Relaxed point defects in Y5SiS4 (I4/m)

Each is one defect in a periodic cell, named by the atoms that it adds and removes. Nearby atoms may have rearranged, and its site needn't be the most stable one. Unless it was free, the lattice is the bulk crystal's, which may come from another functional.

One Y vacancy (S20Si5Y24), relaxed in r2SCAN:
49
Lattice="-4.4325 -4.4325 -8.3983 0 8.865 -5.5989 8.865 0 -5.5989" pbc="T T T"
Y 1.802 3.552 -16.792
Si 4.437 4.428 -16.796
S 3.513 -1.776 -13.996
Si 0.015 -0.01 -13.996
Y 2.67 0.852 -14.001
S 5.302 1.794 -13.997
Y -0.873 2.609 -13.999
S 1.757 3.545 -13.997
Y 4.436 4.445 -13.995
S -2.69 -0.884 -11.262
S 0.886 -2.679 -11.196
Y 3.582 -1.789 -11.224
Y -0.022 -0.007 -11.186
S 2.68 0.878 -11.2
Y -3.54 1.778 -11.158
Y 5.316 1.78 -11.241
S -0.885 2.689 -11.2
Y 1.802 3.555 -11.201
Si 4.436 4.428 -11.196
Y -1.81 5.346 -11.231
Y 7.066 5.307 -11.197
S 0.88 6.19 -11.197
Y 3.557 7.064 -11.201
S 6.195 7.985 -11.18
S 6.176 -0.881 -11.133
Y -4.407 -4.398 -8.397
S -1.725 -3.609 -8.397
Y 0.855 -2.619 -8.392
S 3.541 -1.745 -8.404
Y 6.234 -0.876 -8.366
Si -0.067 -0.02 -8.4
Y 2.604 0.873 -8.402
S 5.308 1.748 -8.407
Y -0.894 2.609 -8.399
Y 8.009 2.643 -8.371
S 1.744 3.548 -8.414
Y 4.436 4.432 -8.396
S -1.747 5.318 -8.406
S 7.121 5.313 -8.395
Y 0.886 6.237 -8.396
S 3.549 7.125 -8.398
Y -0.026 -0.004 -5.614
S 2.664 0.878 -5.592
Y 5.296 1.788 -5.598
S -0.884 2.677 -5.593
Y 1.803 3.562 -5.63
S 0.882 6.191 -5.59
Si 0.004 0.004 -2.799
Y 2.623 0.917 -2.756

One S vacancy (S19Si5Y25), relaxed in r2SCAN:
49
Lattice="-4.4325 -4.4325 -8.3983 0 8.865 -5.5989 8.865 0 -5.5989" pbc="T T T"
Y 1.812 3.547 -16.789
Si 4.438 4.417 -16.787
Y 4.427 -4.42 -13.988
S 3.544 -1.754 -13.999
Si 0.025 0.015 -13.998
Y 2.652 0.884 -13.995
Y -0.88 2.649 -13.991
S 1.751 3.559 -14.002
Y 4.421 4.469 -13.996
S 0.882 -2.682 -11.204
Y 3.56 -1.797 -11.204
S -2.677 -0.883 -11.199
S 6.186 -0.887 -11.195
Y -0.008 0.003 -11.189
S 2.678 0.874 -11.2
Y -3.541 1.782 -11.229
Y 5.324 1.778 -11.168
S -0.873 2.688 -11.197
Y 1.81 3.543 -11.21
Si 4.439 4.413 -11.206
Y -1.808 5.314 -11.2
Y 7.065 5.3 -11.197
S 0.881 6.184 -11.19
Y 3.558 7.051 -11.199
S 6.183 7.981 -11.196
S -1.76 -3.537 -8.398
Y 0.873 -2.624 -8.398
S 3.549 -1.763 -8.401
Y -2.646 -0.896 -8.397
Y 6.23 -0.886 -8.406
Si -0.021 0.011 -8.397
Y 2.625 0.868 -8.406
S 5.31 1.751 -8.405
Y 7.985 2.645 -8.396
Y -0.888 2.651 -8.397
S 1.736 3.544 -8.399
Y 4.429 4.431 -8.41
S -1.748 5.322 -8.396
S 7.11 5.316 -8.398
Y 0.878 6.235 -8.388
S 3.551 7.12 -8.399
Y -0.013 0.005 -5.606
S 2.682 0.873 -5.6
Y 5.319 1.808 -5.609
S -0.868 2.682 -5.595
Y 1.814 3.554 -5.587
S 0.878 6.187 -5.591
Si -0.002 0.003 -2.8
Y 2.624 0.894 -2.795
